Relaxed structures from a DFT study of interstitial H in amorphous InGaZnO4 of low density (5.53 g/cm³)

They can include metastable forms and reference structures, such as a clean host or a free molecule. Learned potentials proposed many of the starting structures, and made any amorphous part.

A periodic cell (24 Ga, 1 H, 24 In, 96 O and 24 Zn atoms, charge +1), relaxed in r2SCAN:
169
Lattice="13.2654 0 0 0 13.2654 0 0 0 13.2654" pbc="T T T"
In 7.629 1.754 0.133
Ga 2.796 1.741 0.288
O 11.395 3.076 0.254
Zn 10.387 9.554 0.678
Zn 13.156 2.277 0.767
O 6.706 8.68 0.797
O 5.553 4.196 1.012
O 3.595 8.723 1.048
O 6.271 0.455 1.09
O 8.712 10.771 1.053
O 8.018 5.743 1.207
Zn 10.029 5.974 1.27
O 4.178 11.984 1.274
O 1.921 0.465 1.37
In 5.128 10.034 1.407
In 10.029 12.446 1.355
Ga 2.334 11.914 1.464
Zn 3.713 4.712 1.58
O 3.172 2.889 1.668
Ga 7.588 7.439 1.785
O 9.436 7.84 1.764
O 12.126 12.571 1.794
O 8.19 2.791 1.879
Zn 10.239 3.041 1.901
Ga 7.151 4.298 1.891
O 11.245 9.843 2.37
Ga 5.408 13.021 2.539
O 10.219 1.249 2.63
O 10.718 4.769 2.606
O 0.154 2.187 2.715
Zn 3.396 7.873 2.737
O 1.418 11.046 2.764
O 4.016 6.046 2.899
Zn 8.063 10.726 2.902
Zn 12.693 10.936 3.016
O 6.146 11.185 2.994
In 2.32 1.682 3.117
Ga 10.216 8.63 3.251
In 12.082 0.729 3.417
O 6.632 7.381 3.371
O 9.185 12.243 3.389
O 3.892 9.833 3.534
O 3.897 0.325 3.574
O 6.707 4.567 3.698
In 8.462 0.939 3.865
Ga 5.507 6.02 3.941
O 6.435 0.511 4.037
O 11.268 7.386 4.103
O 2.079 8.013 4.107
O 8.783 9.382 4.102
Ga 11.043 5.548 4.197
Ga 1.965 9.91 4.165
Zn 0.033 3.203 4.546
O 0.026 9.764 4.599
Ga 5.226 10.556 4.552
O 12.197 12.301 4.573
O 1.942 2.917 4.678
Ga 8.053 4.288 4.944
Zn 7.433 8.292 4.892
O 8.98 2.705 4.952
O 9.382 5.602 5.05
Zn 10.256 11.812 4.995
Ga 4.907 0.365 5.143
O 11.937 1.941 5.197
O 12.478 4.863 5.157
O 4.775 6.249 5.605
In 2.797 6.984 5.703
In 12.111 8.455 5.68
O 5.959 9.337 5.668
O 2.054 10.944 5.744
O 4.872 11.897 5.799
O 9.442 0.196 5.899
Ga 10.347 1.879 6.021
O 10.946 10.353 6.036
In 13.208 11.286 6.116
O 4.417 1.74 6.206
In 2.973 3.34 6.414
O 7.219 4.518 6.529
O 2.027 5.209 6.536
O 0.342 7.263 6.47
Ga 0.181 5.464 6.619
O 7.66 7.362 6.596
Ga 9.241 6.474 6.714
Zn 5.849 5.717 7.148
O 10.623 7.661 7.096
In 3.562 10.743 7.138
O 2.956 8.475 7.201
O 1.439 2.373 7.465
Zn 8.545 0.388 7.638
O 7.159 1.786 7.562
In 6.455 8.822 7.636
Ga 5.425 2.288 7.662
O 4.643 3.995 7.712
In 10.102 9.571 7.739
O 12.985 9.779 7.722
O 9.947 2.148 7.818
O 9.67 5.109 7.859
Zn 1.036 8.445 7.852
O 12.958 12.422 7.92
In 8.286 3.518 8.01
O 8.127 9.98 8.004
O 2.749 12.303 8.243
In 1.173 0.512 8.347
O 12.905 4.808 8.272
O 5.651 7.087 8.628
O 4.835 9.858 8.605
Ga 0.619 3.346 8.848
In 3.624 7.761 9.102
Ga 12.625 10.99 9.094
O 4.84 1.545 9.22
H 2.799 5.257 9.177
In 11.034 5.458 9.326
O 7.936 12.861 9.271
O 10.824 10.618 9.374
O 12.971 1.84 9.472
Zn 11.032 2.129 9.475
O 7.03 4.198 9.513
Zn 5.025 4.475 9.643
O 1.56 7.885 9.563
Zn 7.963 10.888 9.621
Zn 6.255 0.44 9.781
O 3.398 5.72 9.78
O 2.025 3.333 10.018
Ga 3.172 12.363 10.03
O 2.041 0.513 10.323
O 11.556 7.277 10.288
O 11.061 3.809 10.536
O 4.966 12.319 10.519
Zn 3.56 2.011 10.562
O 9.126 6.103 10.609
Zn 6.25 7.434 10.599
O 10.153 0.943 10.682
O 6.968 9.255 10.656
In 5.027 10.182 10.772
O 2.925 10.668 10.75
O 13.235 10.96 10.822
Ga 7.861 4.874 11.019
In 0.244 7.22 10.968
O 4.368 8.16 11.077
Zn 0.651 1.601 11.219
Zn 10.519 10.542 11.246
Ga 8.719 13.218 11.176
O 4.375 3.722 11.387
O 8.68 11.367 11.352
O 0.317 5.296 11.615
O 6.356 5.862 11.615
Ga 10.208 7.181 11.642
O 7.016 0.632 11.658
In 2.248 4.488 11.725
Ga 1.431 10.22 11.674
Zn 11.834 4.523 12.232
O 9.711 8.859 12.183
O 3.901 1.065 12.317
Zn 10.846 1.605 12.349
O 7.444 3.568 12.307
O 1.279 8.483 12.281
Ga 5.69 4.347 12.49
O 12.703 0.888 12.552
In 7.737 9.889 12.629
O 1.42 2.714 12.73
In 3.178 7.625 12.689
O 5.769 10.805 12.718
In 5.321 12.866 12.663
O 10.992 6.157 12.92
O 11.109 11.181 12.936
O 9.321 0.514 13.138
In 12.859 12.199 13.08
O 3.12 5.66 13.185
O 1.455 11.347 13.164

A periodic cell (24 Ga, 1 H, 24 In, 96 O and 24 Zn atoms, charge +1), relaxed in HSE06:
169
Lattice="13.2654 0 0 0 13.2654 0 0 0 13.2654" pbc="T T T"
In 7.621 1.756 0.13
Ga 2.797 1.732 0.29
O 11.402 3.071 0.263
Zn 10.392 9.561 0.672
Zn 13.156 2.273 0.771
O 6.724 8.718 0.81
O 5.551 4.218 1.004
O 3.624 8.7 1.036
O 8.722 10.784 1.046
O 6.251 0.467 1.08
O 8.008 5.765 1.195
Zn 10.025 5.985 1.275
O 4.171 11.972 1.275
O 1.934 0.46 1.38
In 5.123 10.038 1.393
In 10.012 12.453 1.363
Ga 2.331 11.908 1.468
Zn 3.711 4.721 1.57
O 3.158 2.892 1.66
O 8.193 2.824 1.829
Ga 7.591 7.455 1.781
O 9.436 7.846 1.767
O 12.092 12.574 1.806
Zn 10.229 3.042 1.906
Ga 7.151 4.318 1.874
O 11.267 9.819 2.361
Ga 5.414 13.02 2.533
O 10.707 4.778 2.614
O 10.199 1.254 2.664
O 0.152 2.152 2.723
Zn 3.389 7.865 2.73
O 1.419 11.036 2.767
O 4.019 6.04 2.905
Zn 8.064 10.725 2.897
Zn 12.694 10.925 3.029
O 6.138 11.186 2.983
In 2.328 1.684 3.11
Ga 10.226 8.629 3.246
In 12.061 0.724 3.43
O 6.639 7.378 3.364
O 9.191 12.237 3.397
O 3.89 9.829 3.529
O 3.914 0.344 3.561
O 6.727 4.579 3.688
In 8.47 0.908 3.916
Ga 5.515 6.021 3.932
O 6.446 0.501 4.037
O 11.262 7.392 4.123
O 2.092 8.009 4.119
O 8.791 9.379 4.086
Ga 11.054 5.553 4.199
Ga 1.968 9.902 4.169
Zn 0.034 3.185 4.539
Ga 5.219 10.558 4.54
O 0.029 9.757 4.616
O 12.21 12.299 4.58
O 1.941 2.873 4.69
Ga 8.062 4.291 4.94
Zn 7.437 8.3 4.885
O 8.965 2.696 4.963
Zn 10.27 11.811 5.008
Ga 4.91 0.367 5.133
O 12.491 4.855 5.14
O 9.406 5.583 5.073
O 11.925 1.935 5.201
O 4.785 6.263 5.592
In 2.813 6.977 5.7
In 12.107 8.458 5.695
O 5.974 9.361 5.659
O 2.064 10.93 5.748
O 4.857 11.898 5.781
O 9.443 0.201 5.908
Ga 10.34 1.889 6.028
O 10.947 10.347 6.05
In 13.225 11.28 6.115
O 4.421 1.731 6.204
In 2.967 3.326 6.411
O 7.235 4.54 6.524
O 2.029 5.2 6.486
O 0.316 7.25 6.478
Ga 0.188 5.454 6.604
O 7.672 7.381 6.592
Ga 9.242 6.48 6.719
Zn 5.845 5.722 7.137
O 10.609 7.681 7.096
In 3.564 10.758 7.139
O 2.963 8.451 7.202
O 1.46 2.363 7.484
O 7.16 1.811 7.558
In 6.445 8.832 7.617
Zn 8.537 0.415 7.651
Ga 5.424 2.288 7.654
O 4.64 3.989 7.688
In 10.077 9.575 7.731
O 13.02 9.784 7.708
O 9.94 2.169 7.819
Zn 1.039 8.421 7.848
O 9.661 5.13 7.885
O 12.979 12.414 7.91
In 8.28 3.54 8.004
O 8.115 9.97 8.018
O 2.75 12.303 8.248
In 1.175 0.507 8.346
O 12.909 4.789 8.252
O 5.653 7.115 8.614
O 4.831 9.876 8.592
Ga 0.62 3.339 8.851
In 3.622 7.746 9.094
Ga 12.629 10.977 9.076
O 4.855 1.576 9.229
H 2.803 5.239 9.206
In 11.044 5.447 9.328
O 7.928 12.869 9.277
O 10.835 10.593 9.358
O 12.978 1.829 9.466
Zn 11.034 2.128 9.482
O 7.03 4.204 9.505
Zn 5.018 4.449 9.639
O 1.561 7.842 9.555
Zn 7.939 10.897 9.624
Zn 6.249 0.449 9.8
O 3.429 5.718 9.759
O 2.019 3.364 10.022
Ga 3.173 12.365 10.03
O 2.048 0.52 10.309
O 11.569 7.246 10.3
O 11.114 3.813 10.531
O 4.962 12.319 10.517
Zn 3.553 2.015 10.565
O 9.139 6.075 10.632
Zn 6.231 7.444 10.589
O 10.132 0.964 10.695
O 6.948 9.274 10.674
In 5.013 10.186 10.768
O 2.925 10.691 10.782
O 13.239 10.945 10.798
Ga 7.845 4.878 11.017
In 0.252 7.215 10.969
O 4.347 8.171 11.064
Zn 0.641 1.574 11.22
Zn 10.522 10.53 11.236
Ga 8.716 13.217 11.176
O 8.689 11.37 11.347
O 4.359 3.725 11.399
O 6.349 5.867 11.607
Ga 10.21 7.174 11.643
O 7.019 0.621 11.672
In 2.234 4.474 11.748
O 0.335 5.317 11.655
Ga 1.419 10.233 11.678
Zn 11.838 4.535 12.247
O 9.707 8.853 12.175
O 3.894 1.05 12.32
O 7.419 3.559 12.287
O 1.286 8.488 12.262
Zn 10.846 1.592 12.368
Ga 5.683 4.354 12.483
O 12.701 0.868 12.56
In 7.738 9.908 12.628
O 1.421 2.694 12.726
In 3.17 7.63 12.678
O 5.765 10.816 12.713
In 5.317 12.866 12.663
O 10.992 6.165 12.928
O 11.115 11.18 12.927
In 12.842 12.196 13.118
O 9.314 0.518 13.155
O 3.105 5.673 13.173
O 1.424 11.341 13.181

A periodic cell (24 Ga, 24 In, 96 O and 24 Zn atoms), relaxed in r2SCAN:
168
Lattice="13.2654 0 0 0 13.2654 0 0 0 13.2654" pbc="T T T"
In 7.634 1.747 0.088
O 11.388 3.076 0.218
Ga 2.798 1.766 0.286
Zn 10.405 9.555 0.645
Zn 13.169 2.311 0.732
O 6.732 8.68 0.794
O 5.571 4.185 0.985
O 3.627 8.673 1.019
O 8.733 10.767 1.014
O 6.288 0.438 1.06
O 8.041 5.726 1.208
Zn 10.047 5.966 1.244
O 4.181 11.97 1.247
O 1.918 0.455 1.349
In 10.054 12.441 1.307
In 5.128 10.018 1.377
Ga 2.333 11.906 1.421
Zn 3.722 4.684 1.563
O 3.244 2.844 1.702
O 9.455 7.832 1.739
O 12.152 12.569 1.745
O 8.197 2.769 1.849
Ga 7.606 7.426 1.77
Zn 10.246 3.039 1.863
Ga 7.16 4.282 1.871
O 11.261 9.838 2.341
Ga 5.414 13.012 2.508
O 10.236 1.244 2.586
O 10.729 4.762 2.589
O 0.153 2.196 2.689
Zn 3.404 7.837 2.705
O 1.438 11.047 2.747
O 4.028 6.013 2.902
Zn 8.075 10.723 2.86
Zn 12.713 10.935 2.977
O 6.158 11.182 2.962
In 2.318 1.647 3.104
Ga 10.228 8.629 3.226
O 9.203 12.241 3.347
In 12.096 0.725 3.375
O 6.654 7.357 3.357
O 3.908 9.831 3.497
O 3.911 0.305 3.556
O 6.719 4.543 3.68
In 8.473 0.942 3.803
Ga 5.526 6 3.929
O 6.451 0.516 3.997
O 11.276 7.385 4.085
O 2.114 8.005 4.1
O 8.782 9.373 4.064
Ga 1.991 9.899 4.139
Ga 11.044 5.546 4.181
Zn 0.03 3.194 4.528
Ga 5.235 10.559 4.523
O 12.215 12.299 4.538
O 0.043 9.761 4.569
O 1.923 2.842 4.687
O 8.984 2.695 4.91
Ga 8.058 4.275 4.934
Zn 7.438 8.287 4.878
O 9.383 5.596 5.035
Zn 10.265 11.819 4.964
Ga 4.932 0.38 5.116
O 12.478 4.859 5.139
O 11.926 1.93 5.166
O 4.816 6.237 5.599
O 5.957 9.328 5.633
In 2.853 6.992 5.701
In 12.123 8.459 5.663
O 2.084 10.886 5.747
O 4.892 11.909 5.763
O 9.435 0.189 5.872
Ga 10.336 1.873 5.993
O 10.942 10.348 5.993
In 13.232 11.287 6.084
O 4.466 1.772 6.166
In 2.985 3.343 6.388
O 2.031 5.202 6.412
O 7.217 4.488 6.515
O 0.353 7.271 6.462
Ga 0.205 5.47 6.586
O 7.648 7.343 6.584
Ga 9.241 6.473 6.7
O 10.623 7.661 7.064
In 3.606 10.759 7.138
Zn 5.863 5.695 7.164
O 3.015 8.423 7.257
O 1.486 2.382 7.476
Zn 8.542 0.392 7.618
O 7.147 1.786 7.62
In 6.424 8.804 7.616
Ga 5.412 2.301 7.677
O 4.622 4.001 7.712
In 10.105 9.574 7.706
O 12.979 9.777 7.667
O 9.925 2.148 7.785
O 9.673 5.104 7.841
Zn 1.076 8.482 7.805
O 12.974 12.41 7.891
In 8.268 3.53 8.036
O 8.13 9.94 7.976
O 12.936 4.814 8.245
O 2.745 12.308 8.22
In 1.166 0.519 8.362
O 4.953 10.002 8.55
O 5.6 7.077 8.62
Ga 0.648 3.358 8.838
Ga 12.643 10.973 9.064
O 4.789 1.484 9.179
In 3.514 7.554 9.17
O 7.928 12.832 9.236
In 11.051 5.45 9.301
O 10.84 10.612 9.341
O 12.952 1.846 9.406
Zn 11.033 2.119 9.431
O 6.965 4.263 9.478
Zn 4.826 4.561 9.634
O 1.496 8.056 9.583
Zn 7.938 10.856 9.589
Zn 6.242 0.417 9.739
O 3.304 5.72 10.047
Ga 3.16 12.347 10.013
O 1.939 3.154 10.124
O 1.997 0.447 10.341
O 11.557 7.271 10.26
O 11.047 3.796 10.502
O 4.954 12.321 10.516
O 10.143 0.935 10.637
Zn 3.576 1.964 10.576
O 9.13 6.098 10.577
Zn 6.205 7.416 10.579
O 6.976 9.235 10.633
In 5.031 10.181 10.716
O 2.928 10.655 10.727
O 13.239 10.932 10.798
In 0.252 7.204 10.945
Ga 7.835 4.896 10.98
O 4.372 8.197 11.055
Ga 8.714 13.203 11.13
Zn 0.702 1.704 11.195
Zn 10.526 10.539 11.212
O 8.683 11.353 11.315
O 4.402 3.653 11.388
O 0.302 5.271 11.547
O 7.015 0.62 11.62
In 2.3 4.563 11.61
Ga 10.21 7.174 11.609
Ga 1.44 10.169 11.638
O 6.382 5.892 11.671
Zn 11.841 4.516 12.193
O 9.726 8.855 12.158
O 3.882 1.034 12.324
Zn 10.857 1.6 12.299
O 7.462 3.56 12.262
O 1.296 8.445 12.289
O 12.725 0.918 12.491
Ga 5.705 4.332 12.459
In 3.21 7.57 12.649
In 7.74 9.875 12.597
In 5.319 12.848 12.641
O 5.777 10.789 12.691
O 1.438 2.776 12.783
O 10.997 6.152 12.889
O 11.129 11.191 12.897
In 12.884 12.223 13.003
O 9.331 0.511 13.098
O 1.451 11.311 13.136
O 3.087 5.632 13.221

A periodic cell (24 Ga, 1 H, 24 In, 96 O and 24 Zn atoms, net moment 1 μB), relaxed in r2SCAN:
169
Lattice="13.2654 0 0 0 13.2654 0 0 0 13.2654" pbc="T T T"
In 7.635 1.781 0.084
O 11.38 3.037 0.216
O 2.894 5.645 0.153
Ga 2.828 1.711 0.299
Zn 13.13 2.23 0.747
Zn 10.407 9.526 0.67
O 6.732 8.701 0.837
O 5.554 4.191 0.871
O 3.665 8.591 1.003
O 8.738 10.753 1.032
O 6.301 0.458 1.089
O 1.932 0.413 1.328
O 7.998 5.733 1.264
Zn 9.993 5.967 1.263
O 4.181 11.977 1.25
In 10.045 12.428 1.306
In 5.101 10.006 1.406
Ga 2.333 11.851 1.393
Zn 3.763 4.66 1.599
O 3.196 2.834 1.693
Ga 7.576 7.433 1.817
O 9.429 7.832 1.769
O 12.14 12.538 1.763
O 8.174 2.787 1.858
Zn 10.227 3.055 1.867
Ga 7.096 4.279 1.856
O 11.242 9.822 2.375
Ga 5.42 13.022 2.534
O 10.233 1.26 2.585
O 10.729 4.766 2.591
O 0.159 2.167 2.678
Zn 3.35 7.758 2.661
O 1.425 11.028 2.735
Zn 8.06 10.727 2.866
O 4.009 5.957 2.986
Zn 12.703 10.91 2.997
O 6.151 11.205 2.985
In 2.304 1.609 3.1
Ga 10.193 8.626 3.26
O 9.184 12.257 3.336
In 12.083 0.711 3.37
O 6.617 7.356 3.403
O 3.903 9.875 3.497
O 3.929 0.336 3.595
O 6.671 4.512 3.683
In 8.47 0.968 3.798
O 6.456 0.542 4.02
Ga 5.518 5.985 3.997
O 11.248 7.387 4.122
O 2.141 8.008 4.108
O 8.738 9.373 4.081
Ga 2.002 9.905 4.14
Ga 11.003 5.547 4.192
Zn 0.019 3.198 4.517
Ga 5.22 10.598 4.542
O 12.199 12.297 4.543
O 0.054 9.761 4.593
O 1.896 2.784 4.696
O 8.987 2.717 4.929
Ga 8.013 4.277 4.949
Zn 7.394 8.301 4.917
Zn 10.237 11.824 4.947
O 9.314 5.631 5.002
O 11.936 1.92 5.149
O 12.45 4.852 5.14
Ga 4.957 0.443 5.16
O 4.841 6.223 5.681
In 2.889 6.989 5.708
In 12.1 8.484 5.683
O 5.914 9.36 5.676
O 2.082 10.961 5.72
O 4.897 11.956 5.795
O 9.423 0.196 5.857
Ga 10.351 1.861 5.979
O 10.893 10.356 5.969
In 13.235 11.326 6.079
O 4.529 1.861 6.215
In 2.971 3.326 6.365
O 2.007 5.189 6.35
O 7.176 4.46 6.544
O 0.316 7.277 6.502
Ga 0.182 5.475 6.576
O 7.636 7.36 6.628
Ga 9.24 6.496 6.687
O 10.593 7.707 7.078
In 3.588 10.793 7.126
O 2.974 8.506 7.178
Zn 5.858 5.663 7.307
O 1.469 2.412 7.5
Zn 8.544 0.397 7.612
O 7.163 1.801 7.636
In 6.405 8.812 7.647
O 12.934 9.831 7.626
O 9.799 5.091 7.718
In 10.059 9.619 7.693
O 10 2.099 7.783
Ga 5.461 2.425 7.766
O 4.514 4.065 7.816
Zn 1.057 8.551 7.753
O 12.995 12.455 7.908
In 8.393 3.517 7.997
O 8.081 9.997 7.972
O 12.971 4.854 8.269
O 2.76 12.332 8.253
In 1.201 0.549 8.365
H 2.979 5.943 8.482
O 4.821 9.902 8.616
O 5.538 7.112 8.67
Ga 0.688 3.416 8.886
Ga 12.634 10.995 9.061
O 4.814 1.522 9.207
In 3.526 7.9 9.197
O 7.959 12.85 9.249
In 11.053 5.495 9.285
O 10.831 10.622 9.341
O 7.212 4.228 9.449
O 13.03 1.921 9.528
Zn 11.055 2.128 9.466
Zn 3.748 4.72 9.524
O 1.494 8.497 9.589
Zn 7.95 10.874 9.616
Zn 6.29 0.474 9.737
O 2.166 3.495 9.973
Ga 3.21 12.407 10.037
O 2.106 0.587 10.332
O 11.71 7.25 10.273
O 10.921 3.81 10.466
O 2.723 6.224 10.549
O 9.219 6.19 10.505
O 5.008 12.359 10.522
O 10.226 0.864 10.645
Zn 3.669 2.087 10.617
Zn 6.243 7.425 10.577
O 6.998 9.27 10.637
In 0.495 7.09 10.775
In 5.07 10.231 10.791
O 2.978 10.742 10.801
O 0.001 11.018 10.784
Ga 7.969 4.915 10.93
O 4.443 8.246 11.112
Ga 8.74 13.207 11.138
Zn 0.642 1.498 11.25
Zn 10.522 10.533 11.215
O 4.304 3.927 11.308
O 8.69 11.36 11.341
O 0.178 5.185 11.516
Ga 1.44 10.101 11.535
O 7.044 0.642 11.625
Ga 10.323 7.202 11.587
O 6.546 5.945 11.672
In 2.101 4.492 11.898
O 7.492 3.575 12.231
Zn 11.724 4.49 12.172
O 1.297 8.402 12.248
O 9.762 8.854 12.162
O 4.005 1.149 12.339
Zn 10.853 1.55 12.327
Ga 5.76 4.39 12.324
O 12.698 0.818 12.568
In 3.189 7.5 12.603
In 7.76 9.86 12.622
O 1.419 2.637 12.726
O 5.815 10.816 12.737
In 5.368 12.871 12.66
O 10.916 6.105 12.902
O 11.112 11.161 12.914
In 12.895 12.108 13.038
O 9.318 0.509 13.11
O 1.466 11.229 13.116

A periodic cell (24 Ga, 1 H, 24 In, 96 O and 24 Zn atoms, net moment 1 μB), relaxed in HSE06:
169
Lattice="13.2654 0 0 0 13.2654 0 0 0 13.2654" pbc="T T T"
In 7.621 1.766 0.116
O 11.395 3.087 0.246
Ga 2.795 1.748 0.278
Zn 10.396 9.575 0.655
Zn 13.153 2.293 0.754
O 6.722 8.725 0.798
O 5.551 4.226 0.99
O 3.62 8.712 1.025
O 8.723 10.794 1.034
O 6.249 0.48 1.066
O 8.008 5.772 1.184
Zn 10.024 5.995 1.258
O 4.17 11.986 1.261
In 10.016 12.466 1.346
O 1.932 0.474 1.365
In 5.12 10.049 1.381
Ga 2.329 11.922 1.45
Zn 3.709 4.731 1.556
O 3.163 2.901 1.653
O 8.192 2.83 1.823
Ga 7.59 7.464 1.768
O 9.435 7.854 1.754
O 12.099 12.585 1.787
Zn 10.229 3.055 1.889
Ga 7.15 4.325 1.863
O 11.274 9.824 2.342
Ga 5.413 13.032 2.52
O 10.205 1.266 2.644
O 10.709 4.79 2.599
O 0.151 2.173 2.706
Zn 3.386 7.875 2.716
O 1.42 11.047 2.748
O 4.02 6.051 2.892
Zn 8.063 10.739 2.882
Zn 12.695 10.94 3.012
O 6.138 11.2 2.97
In 2.325 1.693 3.1
Ga 10.228 8.64 3.23
In 12.067 0.737 3.411
O 6.643 7.385 3.352
O 9.191 12.25 3.379
O 3.891 9.841 3.518
O 3.912 0.354 3.55
O 6.724 4.585 3.676
In 8.471 0.925 3.892
Ga 5.515 6.031 3.92
O 6.445 0.518 4.02
O 11.265 7.403 4.106
O 2.088 8.022 4.103
O 8.793 9.391 4.07
Ga 11.052 5.566 4.185
Ga 1.968 9.917 4.155
Zn 0.033 3.199 4.529
Ga 5.22 10.571 4.529
O 0.029 9.772 4.6
O 12.207 12.312 4.562
O 1.942 2.896 4.673
O 8.971 2.709 4.945
Ga 8.061 4.3 4.928
Zn 7.44 8.31 4.871
Zn 10.268 11.825 4.994
Ga 4.912 0.38 5.12
O 12.49 4.871 5.127
O 9.401 5.598 5.055
O 11.927 1.946 5.186
O 4.786 6.276 5.579
O 5.981 9.373 5.642
In 2.814 6.996 5.69
In 12.106 8.474 5.68
O 2.062 10.956 5.726
O 4.862 11.913 5.771
O 9.441 0.212 5.891
Ga 10.341 1.897 6.013
O 10.944 10.359 6.035
In 13.226 11.3 6.1
O 4.422 1.75 6.186
In 2.966 3.345 6.397
O 7.229 4.54 6.51
O 2.028 5.218 6.477
O 0.316 7.269 6.465
Ga 0.188 5.472 6.592
O 7.667 7.385 6.577
Ga 9.242 6.492 6.705
Zn 5.847 5.734 7.125
O 10.61 7.691 7.082
In 3.561 10.77 7.125
O 2.962 8.476 7.187
O 7.157 1.818 7.546
O 1.456 2.379 7.465
Zn 8.536 0.421 7.635
Ga 5.422 2.302 7.641
In 6.445 8.844 7.604
O 4.64 4.003 7.678
In 10.08 9.588 7.721
O 13.019 9.806 7.696
O 9.938 2.174 7.804
Zn 1.039 8.442 7.837
O 9.659 5.137 7.866
O 12.967 12.436 7.895
In 8.279 3.547 7.995
O 8.116 9.984 8
O 12.907 4.807 8.239
O 2.746 12.316 8.232
In 1.172 0.521 8.329
O 5.653 7.12 8.604
O 4.833 9.885 8.584
Ga 0.62 3.354 8.833
In 3.622 7.767 9.083
Ga 12.627 11.001 9.065
O 4.848 1.582 9.21
H 2.8 5.263 9.176
In 11.043 5.466 9.309
O 10.834 10.613 9.347
O 7.924 12.877 9.261
O 12.974 1.848 9.451
Zn 11.031 2.143 9.467
O 7.029 4.213 9.496
O 1.561 7.867 9.546
Zn 5.016 4.471 9.624
Zn 7.931 10.903 9.612
O 3.417 5.732 9.747
Zn 6.244 0.455 9.782
O 2.015 3.366 10.012
Ga 3.166 12.373 10.016
O 2.043 0.53 10.297
O 11.561 7.27 10.28
Zn 3.552 2.027 10.55
O 11.092 3.829 10.515
O 4.956 12.331 10.506
O 9.131 6.098 10.613
Zn 6.234 7.455 10.575
O 10.13 0.974 10.677
O 6.953 9.285 10.663
In 5.014 10.195 10.757
O 2.922 10.697 10.765
O 13.238 10.975 10.789
Ga 7.849 4.889 11.004
In 0.246 7.23 10.954
O 4.351 8.18 11.056
Zn 0.643 1.596 11.204
Zn 10.518 10.544 11.223
Ga 8.712 13.228 11.157
O 8.686 11.382 11.334
O 4.361 3.739 11.383
O 0.326 5.326 11.634
O 6.353 5.878 11.599
Ga 10.208 7.191 11.624
O 7.016 0.634 11.655
In 2.231 4.493 11.73
Ga 1.415 10.243 11.663
Zn 11.832 4.546 12.225
O 9.706 8.868 12.165
O 3.895 1.069 12.308
Zn 10.842 1.605 12.35
O 7.423 3.571 12.277
O 1.274 8.503 12.257
O 12.699 0.888 12.543
Ga 5.684 4.365 12.469
In 7.737 9.918 12.616
In 5.314 12.879 12.649
O 1.42 2.713 12.716
In 3.162 7.642 12.664
O 5.765 10.828 12.702
O 10.986 6.178 12.91
O 11.112 11.198 12.913
O 9.312 0.53 13.139
In 12.844 12.212 13.091
O 3.099 5.683 13.166
O 1.427 11.357 13.163
